Relaxed crystal structures

La2Ga2Se (R-3m), relaxed in r2SCAN+D4:
{"group": "R-3m", "cell": {"a": 4.28, "c": 24.27}, "sites": [["La", "6c", 0, 0, 0.4097], ["Ga", "6c", 0, 0, 0.1769], ["Se", "3a", 0, 0, 0]]}

La2Ge2Se (R-3m), relaxed in r2SCAN+D4:
{"group": "R-3m", "cell": {"a": 4.344, "c": 23.682}, "sites": [["La", "6c", 0, 0, 0.4125], ["Ge", "6c", 0, 0, 0.1725], ["Se", "3a", 0, 0, 0]]}

Y2Cu2Se (R-3m), relaxed in r2SCAN+D4:
{"group": "R-3m", "cell": {"a": 4.033, "c": 22.229}, "sites": [["Y", "6c", 0, 0, 0.4152], ["Cu", "6c", 0, 0, 0.1693], ["Se", "3a", 0, 0, 0]]}
